Relaxed surfaces of Nb5Ga2N4 (P-6m2)

Miller indices refer to the conventional cell with roughly a = 3.0 Å, c = 17.7 Å. A slab's termination, or an adsorbate's site, needn't be the most stable one. Unless it was free, the lattice is the bulk crystal's, which may come from another functional.

A (0001) slab (4 Ga, 8 N and 10 Nb atoms), relaxed in RPBE:
22
Lattice="3.0111 0 0 0 5.2155 0 0 0 30.3392" pbc="T T F"
Ga 1.495 0.889 7.34
Ga 2.995 3.484 7.339
Nb 2.997 1.751 9.628
Nb 1.492 4.36 9.622
N 2.998 0.011 11.016
N 1.492 2.621 11.016
Nb 1.492 0.881 12.375
Nb 2.997 3.489 12.375
N 2.997 0.012 13.782
N 1.492 2.62 13.782
Nb 2.998 1.751 15.173
Nb 1.492 4.359 15.173
N 2.998 0.012 16.565
N 1.492 2.619 16.565
Nb 1.492 0.881 17.972
Nb 2.998 3.488 17.971
N 2.998 0.01 19.331
N 1.492 2.622 19.33
Nb 2.998 1.75 20.716
Nb 1.492 4.359 20.726
Ga 1.486 0.89 23.005
Ga 3.003 3.478 23.008

A (0001) slab with O added as an adsorbate (8 Ga, 16 N, 20 Nb and 1 O atoms), relaxed in RPBE with the first 24 atoms held:
45
Lattice="3.0111 5.2155 0 -3.0111 5.2155 0 0 0 30.3392" pbc="T T F"
Ga -0.016 3.484 6.089
Ga -1.517 6.104 6.09
Ga 1.495 6.104 6.09
Ga -0.016 8.699 6.089
Nb -0.014 1.751 8.378
Nb -1.519 4.36 8.372
Nb 1.492 4.36 8.372
Nb -0.014 6.967 8.378
N 1.492 2.621 9.766
N -0.013 5.227 9.766
N 2.998 5.227 9.766
N 1.492 7.837 9.766
Nb -0.014 3.489 11.125
Nb -1.519 6.096 11.125
Nb 1.492 6.096 11.125
Nb -0.014 8.704 11.125
N 1.492 2.62 12.532
N -0.014 5.228 12.532
N 2.997 5.228 12.532
N 1.492 7.835 12.532
Nb -0.014 1.751 13.923
Nb -1.519 4.359 13.923
Nb 1.492 4.359 13.923
Nb -0.014 6.966 13.923
N 1.492 2.62 15.32
N -0.016 5.227 15.313
N 3 5.227 15.313
N 1.492 7.838 15.313
Nb -0.013 3.489 16.724
Nb -1.519 6.098 16.724
Nb 1.492 6.097 16.717
Nb -0.014 8.705 16.724
N 1.492 2.62 18.098
N 0.009 5.241 18.079
N 2.975 5.241 18.079
N 1.492 7.809 18.079
Nb -1.519 4.359 19.374
Nb -0.01 1.753 19.502
Nb 1.492 4.356 19.501
Nb -0.017 6.968 19.501
Ga -0.031 3.497 21.718
Ga -1.519 6.08 21.72
Ga 0.004 8.713 21.717
Ga 1.491 6.096 21.758
O -1.519 4.36 22.76
